Relaxed crystal structures

Ba2SrV2O8 (R3m), relaxed in r2SCAN+rVV10:
{"group": "R3m", "cell": {"a": 5.689, "c": 20.884}, "sites": [["Ba", "3a", 0, 0, 0], ["Ba", "3a", 0, 0, 0.2042], ["Sr", "3a", 0, 0, 0.4094], ["V", "3a", 0, 0, 0.6122], ["V", "3a", 0, 0, 0.7958], ["O", "3a", 0, 0, 0.5303], ["O", "3a", 0, 0, 0.8768], ["O", "9b", 0.1635, 0.8365, 0.7685], ["O", "9b", 0.1706, 0.8294, 0.3078]]}

BaV2O6 (C2/m), relaxed in r2SCAN+rVV10:
{"group": "C2/m", "cell": {"a": 9.005, "b": 3.645, "c": 7.607, "beta": 104.82}, "sites": [["Ba", "2a", 0, 0, 0], ["V", "4i", 0.3242, 0.5, 0.378], ["O", "4i", 0.2096, 0.5, 0.1652], ["O", "4i", 0.4964, 0.5, 0.336], ["O", "4i", 0.1914, 0.5, 0.5606]]}

Ba3V2O5I2 (I4/mmm), relaxed in r2SCAN+rVV10:
{"group": "I4/mmm", "cell": {"a": 4.134, "c": 28.181}, "sites": [["Ba", "2b", 0, 0, 0.5], ["Ba", "4e", 0, 0, 0.3672], ["V", "4e", 0, 0, 0.064], ["O", "8g", 0, 0.5, 0.0724], ["O", "2a", 0, 0, 0], ["I", "4e", 0, 0, 0.196]]}

BaV(PO4)2 (C2/m), relaxed in r2SCAN+rVV10:
{"group": "C2/m", "cell": {"a": 8.01, "b": 5.198, "c": 7.685, "beta": 95.93}, "sites": [["Ba", "2c", 0, 0, 0.5], ["V", "2a", 0, 0, 0], ["P", "4i", 0.3734, 0, 0.2042], ["O", "4i", 0.2286, 0, 0.0545], ["O", "4i", 0.3166, 0, 0.3859], ["O", "8j", 0.4801, 0.2429, 0.1821]]}

BaMg2V2O8 (R-3), relaxed in r2SCAN+rVV10:
{"group": "R-3", "cell": {"a": 5.064, "c": 22.049}, "sites": [["Ba", "3a", 0, 0, 0], ["Mg", "6c", 0, 0, 0.1719], ["V", "6c", 0, 0, 0.4233], ["O", "6c", 0, 0, 0.3481], ["O", "18f", 0.0147, 0.3323, 0.1133]]}

BaBe2V2O8 (P-3), relaxed in r2SCAN+rVV10:
{"group": "P-3", "cell": {"a": 5.177, "c": 7.107}, "sites": [["Ba", "1a", 0, 0, 0], ["V", "2d", "1/3", "2/3", 0.2423], ["Be", "2d", "1/3", "2/3", 0.7619], ["O", "2d", "1/3", "2/3", 0.9998], ["O", "6g", 0.3875, 0.3758, 0.2955]]}

BaBe2V2O8 (P-1), relaxed in r2SCAN+rVV10:
{"group": "P-1", "cell": {"a": 5.327, "b": 5.174, "c": 6.409, "alpha": 83.75, "beta": 81.22, "gamma": 119.63}, "sites": [["Ba", "1a", 0, 0, 0], ["V", "2i", 0.2435, 0.572, 0.2909], ["Be", "2i", 0.4044, 0.7427, 0.7437], ["O", "2i", 0.2973, 0.6382, 0.0117], ["O", "2i", 0.2975, 0.2734, 0.3232], ["O", "2i", 0.5344, 0.9143, 0.3068], ["O", "2i", 0.8717, 0.4964, 0.3481]]}

BaV3S6I2 (P321), relaxed in r2SCAN+rVV10:
{"group": "P321", "cell": {"a": 5.47, "c": 12.91}, "sites": [["Ba", "1a", 0, 0, 0], ["I", "2d", "1/3", "2/3", 0.1181], ["V", "1b", 0, 0, 0.5], ["V", "2d", "1/3", "2/3", 0.4989], ["S", "6g", 0.3339, 0.0017, 0.3849]]}

BaV3S6I2 (P321), relaxed in r2SCAN:
{"group": "P321", "cell": {"a": 5.49, "c": 13.636}, "sites": [["Ba", "1a", 0, 0, 0], ["I", "2d", "1/3", "2/3", 0.1147], ["V", "1b", 0, 0, 0.5], ["V", "2d", "1/3", "2/3", 0.4995], ["S", "6g", 0.3336, 0.0007, 0.3912]]}

BaV3S6Cl2 (P321), relaxed in r2SCAN+rVV10:
{"group": "P321", "cell": {"a": 5.474, "c": 9.646}, "sites": [["Ba", "1a", 0, 0, 0], ["V", "1b", 0, 0, 0.5], ["V", "2d", "1/3", "2/3", 0.4978], ["S", "6g", 0.003, 0.334, 0.654], ["Cl", "2d", "1/3", "2/3", 0.0503]]}
